Relaxed structures from a DFT study of interstitial W at the Frank partial of interstitial type in Si (Fd-3m)

They can include metastable forms and reference structures, such as a clean host or a free molecule. Learned potentials proposed many of the starting structures, and made any amorphous part.

The defect in the dipole's cell (Si624W, charge -1, net moment 1 μB), relaxed in r2SCAN:
625
Lattice="20.0514 -20.3168 -0.0005 20.2121 20.3168 -0.0013 0 0 15.3992" pbc="T T T"
Si 25.361 -12.434 0.014
Si 25.372 -10.098 0.045
Si 18.652 -9.769 0.019
Si 14.155 -9.108 0.01
Si 20.896 -9.044 0.033
Si 14.155 -6.729 0.045
Si 25.62 6.797 0.044
Si 18.815 9.02 0.036
Si 25.606 9.195 0
Si 21.064 9.769 0.016
Si 14.322 12.41 0.029
Si 16.598 12.973 -0.001
Si 27.66 -9.588 0.083
Si 27.649 -7.219 0.084
Si 20.908 -6.7 0.066
Si 29.93 -6.699 0.062
Si 23.18 -6.053 0.078
Si 16.39 -5.88 0.064
Si 29.943 -4.349 0.06
Si 23.21 -3.691 0.106
Si 16.401 -3.505 0.11
Si 25.485 -3.038 0.116
Si 11.806 -2.798 0.12
Si 18.68 -2.737 0.112
Si 21.106 2.745 0.118
Si 23.407 3.515 0.117
Si 16.487 3.599 0.128
Si 23.388 5.904 0.061
Si 16.525 5.976 0.091
Si 9.795 6.532 0.122
Si 18.807 6.666 0.07
Si 12.064 7.107 0.106
Si 12.057 9.481 0.082
Si 14.33 10.058 0.056
Si 25.384 -0.642 0.198
Si 18.734 -0.365 0.171
Si 21.011 0.37 0.155
Si 14.196 2.885 0.159
Si 28.183 3.159 0.193
Si 9.771 4.141 0.172
Si 27.681 -0.524 0.328
Si 14.191 0.469 0.271
Si 11.923 -0.294 0.425
Si 29.22 1.129 1.071
Si 8.271 -1.331 1.472
Si 5.98 -1.133 1.601
Si 5.931 1.126 1.659
Si 22.028 18.35 1.744
Si 19.702 -19.148 1.764
Si 6.372 -4.745 1.847
Si 8.495 -3.619 1.846
Si 35.581 -1.885 1.822
Si 33.56 1.176 1.758
Si 3.816 1.945 1.75
Si 37.769 1.985 1.756
Si 22.104 16.01 1.842
Si 19.873 19.158 1.774
Si 24.119 -16.077 1.877
Si 17.562 -15.99 1.859
Si 19.757 -15.214 1.869
Si 26.45 -13.28 1.941
Si 13.154 -13.065 1.898
Si 19.756 -12.885 1.906
Si 15.328 -12.157 1.908
Si 21.99 -12.176 1.921
Si 15.31 -9.813 1.937
Si 10.83 -9.511 1.903
Si 10.863 -7.144 1.894
Si 33.274 -4.685 1.926
Si 35.567 -4.209 1.882
Si 33.401 -1.077 1.866
Si 31.309 4.036 1.935
Si 6.366 4.716 1.901
Si 33.448 4.951 1.88
Si 28.88 7.321 1.904
Si 22.219 9.029 1.943
Si 28.897 9.679 1.898
Si 24.444 9.898 1.924
Si 17.696 12.16 1.921
Si 24.433 12.257 1.889
Si 19.931 12.887 1.899
Si 26.61 13.25 1.872
Si 19.908 15.22 1.861
Si 28.752 -10.486 2.016
Si 22.003 -9.847 1.957
Si 24.278 -9.249 1.975
Si 17.533 -8.993 1.951
Si 31.007 -7.57 2.008
Si 24.285 -6.9 2
Si 17.537 -6.638 1.987
Si 26.563 -6.319 2.016
Si 12.992 -6 1.975
Si 19.796 -5.887 1.997
Si 26.608 -3.939 2.029
Si 12.978 -3.573 2.036
Si 19.828 -3.523 2.033
Si 22.117 -2.819 2.037
Si 15.245 -2.727 2.044
Si 24.62 2.745 2.033
Si 19.936 3.524 2.034
Si 19.957 5.89 1.997
Si 26.78 6.099 1.988
Si 13.133 6.183 2.036
Si 22.224 6.663 1.979
Si 15.411 6.82 2.012
Si 8.707 7.458 2.033
Si 15.422 9.186 1.979
Si 17.695 9.821 1.957
Si 10.973 10.383 2.01
Si 13.23 13.286 1.953
Si 28.942 -3.577 2.075
Si 22.139 -0.429 2.085
Si 24.403 0.327 2.099
Si 17.596 0.422 2.108
Si 17.638 2.798 2.055
Si 10.809 3.14 2.132
Si 26.906 3.686 2.098
Si 13.094 3.781 2.074
Si 28.846 -1.285 2.209
Si 15.325 -0.337 2.168
Si 31.407 1.779 2.287
Si 10.875 0.709 2.428
Si 8.811 -0.068 3.334
Si 4.992 -1.916 3.549
W 29.812 0.545 3.583
Si 7.133 1.591 3.579
Si 34.67 1.98 3.63
Si 20.719 -18.349 3.697
Si 31.95 -1.324 3.706
Si 2.83 -1.161 3.658
Si 36.74 -1.131 3.687
Si 2.807 1.151 3.674
Si 36.804 1.183 3.689
Si 18.836 18.359 3.694
Si 20.829 -16.01 3.79
Si 23.048 -15.284 3.806
Si 16.503 -15.203 3.8
Si 23.082 -12.973 3.844
Si 16.459 -12.881 3.831
Si 18.667 -12.096 3.839
Si 11.991 -10.13 3.836
Si 7.572 -7.656 3.808
Si 9.712 -6.503 3.812
Si 5.163 -4.201 3.763
Si 9.723 -4.121 3.796
Si 32.194 -3.718 3.822
Si 7.454 3.868 3.823
Si 34.555 4.278 3.804
Si 30.048 6.803 3.847
Si 32.194 7.852 3.827
Si 27.752 10.305 3.832
Si 21.049 12.113 3.827
Si 23.26 12.927 3.811
Si 16.6 12.973 3.84
Si 23.208 15.248 3.771
Si 16.603 15.293 3.801
Si 18.824 16.015 3.781
Si 25.363 -12.431 3.868
Si 25.376 -10.095 3.9
Si 18.661 -9.759 3.874
Si 27.662 -9.581 3.94
Si 14.153 -9.105 3.867
Si 20.905 -9.034 3.887
Si 27.655 -7.211 3.945
Si 14.154 -6.728 3.9
Si 20.918 -6.69 3.92
Si 23.192 -6.039 3.93
Si 16.391 -5.878 3.917
Si 28.332 2.843 3.87
Si 23.407 3.514 3.934
Si 30.081 4.497 3.864
Si 23.388 5.906 3.903
Si 16.525 5.975 3.939
Si 18.806 6.666 3.918
Si 25.612 6.821 3.897
Si 18.815 9.02 3.883
Si 25.602 9.211 3.862
Si 12.057 9.483 3.937
Si 21.064 9.77 3.864
Si 14.331 10.054 3.901
Si 14.324 12.405 3.866
Si 29.938 -6.71 3.974
Si 29.971 -4.367 4.022
Si 23.224 -3.676 3.959
Si 16.402 -3.504 3.963
Si 25.509 -3.041 3.966
Si 11.805 -2.798 3.972
Si 18.682 -2.735 3.964
Si 25.387 -0.651 4.037
Si 18.739 -0.364 4.024
Si 21.02 0.372 4.012
Si 21.107 2.747 3.955
Si 14.195 2.884 4.008
Si 16.486 3.599 3.977
Si 9.771 4.141 4.023
Si 9.795 6.532 3.974
Si 12.063 7.108 3.958
Si 27.636 -0.181 4.064
Si 14.188 0.468 4.122
Si 11.92 -0.294 4.277
Si 8.266 -1.33 5.324
Si 31.392 1.56 5.32
Si 5.975 -1.132 5.452
Si 33.53 -1.076 5.465
Si 5.926 1.127 5.509
Si 33.649 1.194 5.512
Si 19.72 -19.149 5.629
Si 35.673 -1.902 5.588
Si 3.81 1.944 5.602
Si 37.794 1.989 5.628
Si 22.026 18.35 5.591
Si 19.871 19.156 5.612
Si 24.119 -16.078 5.728
Si 17.58 -15.985 5.718
Si 19.772 -15.205 5.724
Si 13.133 -13.118 5.745
Si 6.369 -4.741 5.7
Si 33.286 -4.688 5.717
Si 35.583 -4.218 5.721
Si 8.493 -3.617 5.698
Si 31.271 3.835 5.747
Si 33.379 4.886 5.735
Si 24.429 12.262 5.745
Si 19.932 12.885 5.748
Si 26.607 13.255 5.727
Si 19.911 15.218 5.708
Si 22.105 16.009 5.69
Si 26.452 -13.28 5.792
Si 19.771 -12.875 5.76
Si 15.309 -12.18 5.76
Si 22.004 -12.159 5.774
Si 15.302 -9.831 5.789
Si 22.023 -9.826 5.809
Si 10.823 -9.517 5.761
Si 24.299 -9.215 5.826
Si 17.528 -8.999 5.803
Si 10.861 -7.149 5.751
Si 17.537 -6.642 5.838
Si 12.989 -6.003 5.829
Si 19.798 -5.884 5.849
Si 24.608 2.731 5.838
Si 26.922 3.551 5.754
Si 6.367 4.716 5.752
Si 19.956 5.89 5.844
Si 26.793 6.023 5.788
Si 22.223 6.66 5.823
Si 28.853 7.312 5.775
Si 22.217 9.028 5.791
Si 15.424 9.185 5.826
Si 28.89 9.674 5.771
Si 17.697 9.82 5.804
Si 24.438 9.906 5.78
Si 17.697 12.159 5.764
Si 13.239 13.284 5.78
Si 28.756 -10.485 5.869
Si 31.019 -7.584 5.883
Si 24.319 -6.855 5.853
Si 26.602 -6.254 5.869
Si 26.65 -3.85 5.897
Si 12.976 -3.575 5.888
Si 19.832 -3.521 5.884
Si 28.942 -3.255 5.923
Si 22.123 -2.808 5.889
Si 15.242 -2.729 5.895
Si 22.165 -0.426 5.937
Si 17.64 2.797 5.902
Si 19.938 3.524 5.877
Si 13.095 3.779 5.924
Si 13.135 6.179 5.885
Si 15.413 6.818 5.862
Si 8.707 7.459 5.884
Si 10.979 10.373 5.876
Si 15.323 -0.338 6.018
Si 24.442 0.327 5.973
Si 17.594 0.422 5.956
Si 10.809 3.139 5.982
Si 28.991 -0.814 6.057
Si 10.871 0.708 6.28
Si 8.805 -0.066 7.186
Si 30.904 0.211 7.166
Si 4.985 -1.913 7.401
Si 7.126 1.59 7.431
Si 32.487 -1.536 7.484
Si 2.821 -1.16 7.511
Si 36.734 -1.134 7.515
Si 2.811 1.15 7.533
Si 36.771 1.181 7.538
Si 34.628 1.969 7.455
Si 18.834 18.362 7.535
Si 20.726 -18.349 7.562
Si 20.838 -16.009 7.643
Si 16.496 -15.208 7.648
Si 5.159 -4.197 7.614
Si 9.72 -4.121 7.648
Si 34.544 4.267 7.643
Si 16.614 15.285 7.643
Si 23.205 15.252 7.624
Si 18.83 16.017 7.628
Si 23.055 -15.28 7.657
Si 23.09 -12.968 7.695
Si 16.457 -12.885 7.678
Si 25.37 -12.42 7.717
Si 18.667 -12.092 7.688
Si 11.971 -10.185 7.683
Si 25.386 -10.081 7.748
Si 18.669 -9.752 7.723
Si 14.135 -9.135 7.715
Si 20.917 -9.016 7.736
Si 7.565 -7.654 7.663
Si 14.146 -6.748 7.749
Si 9.707 -6.504 7.664
Si 32.235 -3.848 7.662
Si 7.453 3.865 7.673
Si 30.006 4.251 7.668
Si 23.385 5.897 7.746
Si 30.007 6.633 7.678
Si 25.622 6.771 7.715
Si 32.149 7.774 7.667
Si 18.816 9.019 7.733
Si 25.606 9.179 7.697
Si 21.065 9.767 7.714
Si 14.334 10.054 7.747
Si 27.741 10.306 7.69
Si 21.048 12.112 7.677
Si 14.329 12.406 7.704
Si 23.256 12.93 7.664
Si 16.606 12.966 7.687
Si 27.672 -9.562 7.787
Si 27.667 -7.184 7.793
Si 20.94 -6.665 7.768
Si 29.934 -6.621 7.8
Si 23.22 -5.99 7.779
Si 16.383 -5.889 7.766
Si 29.942 -4.231 7.831
Si 23.269 -3.612 7.808
Si 16.397 -3.511 7.811
Si 25.56 -2.918 7.818
Si 11.803 -2.799 7.823
Si 18.678 -2.739 7.812
Si 21.108 2.743 7.797
Si 27.975 2.832 7.769
Si 23.409 3.508 7.766
Si 16.491 3.599 7.828
Si 16.527 5.975 7.789
Si 9.796 6.529 7.823
Si 18.809 6.664 7.768
Si 12.067 7.097 7.81
Si 12.064 9.467 7.789
Si 25.611 -0.492 7.897
Si 18.737 -0.367 7.868
Si 27.905 0.278 7.935
Si 21.018 0.369 7.852
Si 14.199 2.883 7.858
Si 9.77 4.139 7.872
Si 14.189 0.468 7.97
Si 11.921 -0.295 8.126
Si 8.259 -1.329 9.174
Si 31.346 1.404 9.22
Si 5.967 -1.131 9.306
Si 33.677 -1.086 9.428
Si 5.924 1.127 9.366
Si 33.636 1.179 9.359
Si 22.013 18.353 9.445
Si 19.698 -19.15 9.483
Si 8.489 -3.615 9.548
Si 35.783 -1.93 9.473
Si 3.808 1.943 9.461
Si 37.765 1.981 9.481
Si 22.102 16.013 9.542
Si 19.853 19.156 9.468
Si 24.121 -16.079 9.579
Si 17.575 -15.991 9.562
Si 19.768 -15.209 9.572
Si 26.453 -13.279 9.64
Si 13.104 -13.166 9.585
Si 19.769 -12.877 9.607
Si 15.287 -12.207 9.602
Si 22.003 -12.159 9.622
Si 15.291 -9.852 9.634
Si 10.82 -9.533 9.604
Si 17.52 -9.01 9.649
Si 10.86 -7.16 9.595
Si 6.364 -4.736 9.551
Si 33.315 -4.725 9.588
Si 35.605 -4.238 9.573
Si 31.217 3.709 9.567
Si 6.368 4.716 9.601
Si 33.335 4.827 9.566
Si 28.859 7.264 9.608
Si 22.218 9.023 9.642
Si 28.895 9.641 9.605
Si 24.443 9.887 9.622
Si 17.698 12.158 9.617
Si 24.43 12.251 9.59
Si 19.931 12.886 9.599
Si 13.251 13.258 9.635
Si 26.6 13.26 9.577
Si 19.91 15.22 9.559
Si 28.756 -10.483 9.713
Si 22.024 -9.824 9.656
Si 24.299 -9.21 9.673
Si 31.017 -7.566 9.697
Si 24.319 -6.847 9.7
Si 17.534 -6.65 9.685
Si 26.6 -6.242 9.716
Si 12.986 -6.01 9.675
Si 19.796 -5.886 9.695
Si 26.637 -3.834 9.737
Si 12.975 -3.579 9.736
Si 19.831 -3.522 9.729
Si 22.12 -2.802 9.733
Si 15.241 -2.731 9.743
Si 24.533 2.732 9.721
Si 19.95 3.522 9.73
Si 26.795 3.59 9.705
Si 19.96 5.888 9.696
Si 26.765 6.045 9.66
Si 13.138 6.174 9.736
Si 22.229 6.654 9.675
Si 15.414 6.819 9.711
Si 8.709 7.459 9.731
Si 15.425 9.186 9.675
Si 17.699 9.819 9.655
Si 10.977 10.384 9.705
Si 28.916 -3.203 9.769
Si 22.164 -0.423 9.771
Si 24.44 0.329 9.791
Si 17.595 0.421 9.803
Si 17.647 2.797 9.754
Si 10.811 3.138 9.831
Si 13.097 3.775 9.774
Si 15.324 -0.339 9.866
Si 28.846 -0.746 9.992
Si 10.876 0.708 10.127
Si 8.812 -0.068 11.032
Si 30.81 0.116 11.062
Si 4.972 -1.91 11.255
Si 32.466 -1.561 11.349
Si 7.138 1.591 11.278
Si 34.575 1.958 11.334
Si 20.702 -18.354 11.419
Si 2.805 -1.16 11.368
Si 36.754 -1.135 11.418
Si 2.793 1.15 11.387
Si 36.733 1.18 11.395
Si 18.848 18.362 11.416
Si 20.832 -16.014 11.491
Si 23.051 -15.284 11.505
Si 16.484 -15.217 11.487
Si 23.084 -12.973 11.543
Si 16.449 -12.894 11.52
Si 18.66 -12.1 11.533
Si 11.97 -10.191 11.526
Si 7.568 -7.659 11.501
Si 9.708 -6.504 11.506
Si 5.155 -4.194 11.466
Si 9.722 -4.121 11.493
Si 32.235 -3.872 11.512
Si 7.455 3.867 11.522
Si 29.997 4.211 11.511
Si 34.527 4.258 11.48
Si 30.014 6.607 11.516
Si 32.146 7.765 11.508
Si 27.745 10.299 11.522
Si 21.046 12.113 11.529
Si 23.256 12.927 11.51
Si 16.608 12.962 11.543
Si 16.618 15.28 11.505
Si 23.203 15.25 11.473
Si 18.832 16.016 11.484
Si 25.365 -12.427 11.564
Si 25.379 -10.089 11.594
Si 18.662 -9.76 11.569
Si 27.666 -9.573 11.631
Si 14.133 -9.14 11.56
Si 20.909 -9.025 11.583
Si 27.657 -7.199 11.633
Si 14.146 -6.751 11.595
Si 20.929 -6.675 11.615
Si 29.932 -6.657 11.619
Si 23.207 -6.003 11.626
Si 16.382 -5.891 11.612
Si 29.943 -4.285 11.625
Si 23.383 5.9 11.611
Si 16.528 5.977 11.64
Si 18.81 6.665 11.619
Si 25.616 6.785 11.592
Si 18.815 9.02 11.585
Si 25.604 9.187 11.553
Si 12.062 9.474 11.627
Si 21.065 9.767 11.565
Si 14.335 10.049 11.6
Si 14.333 12.397 11.566
Si 23.247 -3.628 11.655
Si 16.397 -3.513 11.659
Si 25.531 -2.94 11.667
Si 11.804 -2.799 11.67
Si 18.678 -2.74 11.659
Si 25.507 -0.514 11.747
Si 18.738 -0.368 11.714
Si 21.019 0.367 11.697
Si 21.105 2.743 11.667
Si 27.949 2.802 11.651
Si 14.2 2.883 11.708
Si 23.403 3.513 11.664
Si 16.492 3.6 11.677
Si 9.772 4.14 11.721
Si 9.797 6.53 11.671
Si 12.066 7.102 11.653
Si 27.752 0.227 11.83
Si 14.191 0.468 11.82
Si 11.923 -0.294 11.975
Si 8.266 -1.331 13.019
Si 5.976 -1.131 13.149
Si 31.258 1.388 13.093
Si 5.933 1.127 13.209
Si 33.553 1.179 13.239
Si 19.667 -19.15 13.341
Si 35.72 -1.92 13.348
Si 33.596 -1.085 13.327
Si 3.819 1.944 13.3
Si 37.722 1.976 13.346
Si 22.007 18.353 13.311
Si 24.12 -16.078 13.427
Si 17.563 -15.996 13.407
Si 19.759 -15.216 13.417
Si 13.109 -13.156 13.428
Si 15.291 -12.205 13.446
Si 10.824 -9.523 13.446
Si 10.861 -7.153 13.439
Si 6.368 -4.74 13.395
Si 33.305 -4.726 13.45
Si 35.593 -4.234 13.426
Si 8.493 -3.618 13.395
Si 31.22 3.718 13.42
Si 6.367 4.716 13.45
Si 33.337 4.834 13.403
Si 28.875 7.282 13.445
Si 28.897 9.653 13.44
Si 24.43 12.257 13.438
Si 26.605 13.256 13.419
Si 19.906 15.222 13.417
Si 22.101 16.011 13.395
Si 19.845 19.156 13.35
Si 26.451 -13.281 13.488
Si 19.758 -12.886 13.454
Si 21.991 -12.173 13.469
Si 15.291 -9.849 13.48
Si 22.008 -9.842 13.504
Si 24.282 -9.237 13.52
Si 17.519 -9.012 13.496
Si 31.015 -7.583 13.534
Si 24.292 -6.883 13.545
Si 17.53 -6.651 13.532
Si 12.99 -6.005 13.521
Si 19.791 -5.892 13.543
Si 28.888 -3.368 13.548
Si 19.957 5.889 13.548
Si 26.784 6.048 13.525
Si 22.224 6.66 13.532
Si 22.218 9.027 13.494
Si 15.423 9.189 13.531
Si 17.697 9.821 13.509
Si 24.441 9.897 13.473
Si 10.976 10.373 13.548
Si 17.695 12.161 13.476
Si 19.929 12.888 13.453
Si 13.245 13.256 13.491
Si 28.753 -10.488 13.561
Si 26.57 -6.296 13.561
Si 26.596 -3.908 13.571
Si 12.977 -3.576 13.583
Si 19.824 -3.528 13.579
Si 22.112 -2.815 13.587
Si 15.244 -2.729 13.592
Si 22.137 -0.431 13.63
Si 24.576 2.724 13.608
Si 17.641 2.797 13.606
Si 19.941 3.523 13.588
Si 26.867 3.593 13.612
Si 13.096 3.78 13.623
Si 13.135 6.181 13.585
Si 15.413 6.821 13.563
Si 8.707 7.457 13.579
Si 28.729 -1.001 13.703
Si 15.326 -0.338 13.715
Si 24.4 0.316 13.656
Si 17.598 0.421 13.652
Si 10.81 3.14 13.68
Si 10.876 0.708 13.977
Si 30.532 -0.001 14.806
Si 8.811 -0.069 14.881
Si 4.994 -1.916 15.099
Si 7.136 1.591 15.128
Si 20.725 -18.351 15.248
Si 32.332 -1.518 15.245
Si 2.832 -1.161 15.212
Si 2.812 1.15 15.223
Si 34.497 1.975 15.212
Si 20.829 -16.012 15.339
Si 16.485 -15.216 15.333
Si 7.571 -7.657 15.347
Si 5.162 -4.201 15.313
Si 9.724 -4.122 15.342
Si 36.679 -1.132 15.301
Si 36.669 1.185 15.261
Si 34.524 4.277 15.326
Si 23.207 15.249 15.322
Si 18.818 16.022 15.338
Si 18.794 18.37 15.283
Si 23.047 -15.285 15.354
Si 23.08 -12.976 15.392
Si 16.443 -12.892 15.371
Si 18.654 -12.106 15.382
Si 11.995 -10.131 15.375
Si 9.711 -6.504 15.355
Si 32.217 -3.856 15.367
Si 7.455 3.868 15.372
Si 30.135 4.455 15.373
Si 30.087 6.775 15.366
Si 32.209 7.851 15.361
Si 27.75 10.302 15.367
Si 21.049 12.113 15.378
Si 23.259 12.927 15.36
Si 16.602 15.294 15.366
